Relaxed surfaces of GeSnCa5Te3 (Amm2)

Miller indices refer to the conventional cell with roughly a = 4.6 Å, b = 4.3 Å, c = 31.0 Å. A slab's termination, or an adsorbate's site, needn't be the most stable one. Unless it was free, the lattice is the bulk crystal's, which may come from another functional.

A (001) slab (5 Ca, 1 Ge, 1 Sn and 3 Te atoms), relaxed in r2SCAN with the first 2 atoms held:
10
Lattice="4.3775 0 0 0 4.6125 0 0 0 27.0844" pbc="T T F"
Ca 2.189 2.306 13.769
Sn 0 0 14.241
Te 0 0 7.457
Ca 2.189 2.306 7.602
Ca 0 0 10.715
Te 2.189 2.306 10.691
Ge 2.189 0 16.014
Ca 0 2.306 16.57
Ca 2.189 0 19.183
Te 0 2.306 19.649

A (001) slab (5 Ca, 1 Ge, 1 Sn and 3 Te atoms), relaxed in r2SCAN with the first 2 atoms held:
10
Lattice="4.3775 0 0 0 4.6125 0 0 0 27.05" pbc="T T F"
Ge 0 0 12.858
Ca 2.189 2.306 13.361
Te 0 2.306 7.413
Ca 2.189 0 7.771
Ca 0 2.306 10.542
Sn 2.189 0 11.085
Ca 0 0 16.279
Te 2.189 2.306 16.393
Ca 2.189 2.306 19.472
Te 0 0 19.574
